Relaxed surfaces of PrNiGe3 (I4mm)

Miller indices refer to the conventional cell with roughly a = 4.3 Å, c = 9.5 Å. A slab's termination, or an adsorbate's site, needn't be the most stable one. Unless it was free, the lattice is the bulk crystal's, which may come from another functional.

A (112) slab (18 Ge, 6 Ni and 6 Pr atoms), relaxed in LDA with the first 10 atoms held:
30
Lattice="5.6406 0 0 0 6.1019 0 0 0 29.6267" pbc="T T F"
Ge 0.053 0 12.912
Pr 0.686 3.051 13.32
Ge 3.563 1.525 13.356
Ge 3.563 4.576 13.356
Ni 1.975 0 14.148
Ge 4.043 3.051 15.478
Pr 4.677 0 15.886
Ge 1.913 1.525 15.922
Ge 1.913 4.576 15.922
Ni 0.324 3.051 16.714
Ge 3.245 0 7.782
Ge 1.202 1.469 8.142
Ge 1.202 4.633 8.142
Pr 3.958 3.051 8.366
Ni 5.193 0 9.028
Ge 1.704 3.051 10.276
Pr 2.312 0 10.829
Ge 5.212 1.524 10.782
Ge 5.212 4.578 10.782
Ni 3.617 3.051 11.583
Ge 2.43 0 18.007
Ge 0.267 1.566 18.513
Pr 3.074 3.051 18.477
Ge 0.267 4.536 18.513
Ni 4.36 0 19.18
Pr 1.53 0 20.842
Ge 0.623 3.051 20.87
Ge 4.308 1.346 21.168
Ge 4.308 4.756 21.168
Ni 2.816 3.051 21.255

A (100) slab (18 Ge, 6 Ni and 6 Pr atoms), relaxed in LDA:
30
Lattice="4.3147 0 0 0 9.4886 0 0 0 26.3467" pbc="T T F"
Ge 2.157 2.42 7.741
Ge 0 3.97 7.68
Ge 2.157 7.077 7.713
Ni 0 6.229 7.978
Pr 0 9.477 8.002
Ge 0 2.457 9.882
Ge 2.157 8.744 9.91
Ni 2.157 1.541 9.987
Pr 2.157 4.753 9.963
Ge 0 7.18 9.993
Pr 0 0.047 12.106
Ge 2.157 2.463 12.102
Ge 0 4.002 12.101
Ni 0 6.286 12.108
Ge 2.157 7.19 12.082
Ni 2.157 1.541 14.239
Pr 2.157 4.791 14.241
Ge 0 7.207 14.244
Ge 2.157 8.747 14.246
Ge 0 2.446 14.264
Pr 0 0.009 16.384
Ge 2.157 2.435 16.354
Ge 0 4 16.437
Ni 0 6.285 16.36
Ge 2.157 7.201 16.465
Pr 2.157 4.733 18.345
Ni 2.157 1.485 18.369
Ge 0 2.333 18.633
Ge 0 7.164 18.605
Ge 2.157 8.715 18.666

A (101) slab (24 Ge, 8 Ni and 8 Pr atoms), relaxed in LDA with the first 18 atoms held:
40
Lattice="4.3147 0 0 0 10.4235 0 0 0 31.2707" pbc="T T F"
Ge 2.157 0.43 12.717
Ge 0 5.642 12.717
Ge 0 1.843 13.36
Ge 2.157 7.055 13.36
Ni 0 3.923 14.305
Ni 2.157 9.135 14.305
Ge 2.157 4.749 14.681
Ge 0 9.961 14.681
Pr 2.157 1.636 15.635
Pr 0 6.848 15.635
Ge 0 3.856 16.645
Ge 2.157 9.068 16.645
Ge 0 0.057 17.287
Ge 2.157 5.269 17.287
Ni 0 2.137 18.233
Ni 2.157 7.349 18.233
Ge 2.157 2.963 18.609
Ge 0 8.175 18.609
Pr 0 10.384 8.226
Ge 2.157 2.214 8.738
Ge 0 7.343 8.739
Ge 0 3.591 9.305
Ge 2.157 8.783 9.417
Ni 2.157 0.472 10.43
Ni 0 5.64 10.395
Ge 2.157 6.462 10.582
Ge 0 1.355 10.8
Pr 2.157 3.443 11.708
Pr 0 8.6 11.759
Pr 2.157 10.363 19.518
Pr 0 5.053 19.614
Ge 2.157 7.324 20.496
Ge 0 2.194 20.62
Ge 0 8.733 21.19
Ge 2.157 3.522 21.569
Ni 0 0.391 21.994
Ni 2.157 5.711 22.033
Ge 2.157 1.184 22.513
Ge 0 6.344 22.631
Pr 2.157 8.604 23.139

A (110) slab (30 Ge, 10 Ni and 10 Pr atoms), relaxed in LDA:
50
Lattice="6.1019 0 0 0 9.4886 0 0 0 30.8147" pbc="T T F"
Ge 1.647 7.202 7.978
Ge 4.455 7.202 7.978
Ge 3.051 5.359 8.909
Ge 0 0.899 9.143
Pr 0 4.709 9.426
Ni 0 8.089 9.428
Pr 3.051 0.091 9.507
Ni 3.051 3.371 9.802
Ge 1.397 2.26 10.802
Ge 4.705 2.26 10.802
Ge 1.553 7.024 10.751
Ge 4.549 7.024 10.751
Pr 3.051 4.67 12.319
Ge 0 5.487 12.323
Ni 3.051 7.911 12.285
Ge 3.051 0.718 12.392
Ni 0 3.204 12.433
Pr 0 9.451 12.394
Ge 1.539 7.025 13.84
Ge 4.563 7.025 13.84
Ge 1.554 2.29 13.894
Ge 4.548 2.29 13.894
Ni 0 7.921 15.35
Ge 0 0.722 15.441
Pr 0 4.712 15.399
Ge 3.051 5.466 15.374
Pr 3.051 9.456 15.416
Ni 3.051 3.176 15.465
Ge 1.497 7.034 16.921
Ge 4.605 7.034 16.921
Ge 1.512 2.28 16.975
Ge 4.59 2.28 16.975
Pr 3.051 4.707 18.421
Ge 0 5.463 18.423
Ni 3.051 7.949 18.381
Ge 3.051 0.742 18.492
Ni 0 3.166 18.53
Pr 0 9.414 18.496
Ge 1.654 7.005 20.013
Ge 4.448 7.005 20.013
Ge 1.498 2.28 20.063
Ge 4.604 2.28 20.063
Ni 0 8.115 21.012
Pr 0 4.836 21.307
Ni 3.051 3.345 21.387
Pr 3.051 9.453 21.389
Ge 3.051 5.644 21.672
Ge 0 0.614 21.906
Ge 1.404 2.457 22.837
Ge 4.698 2.457 22.837
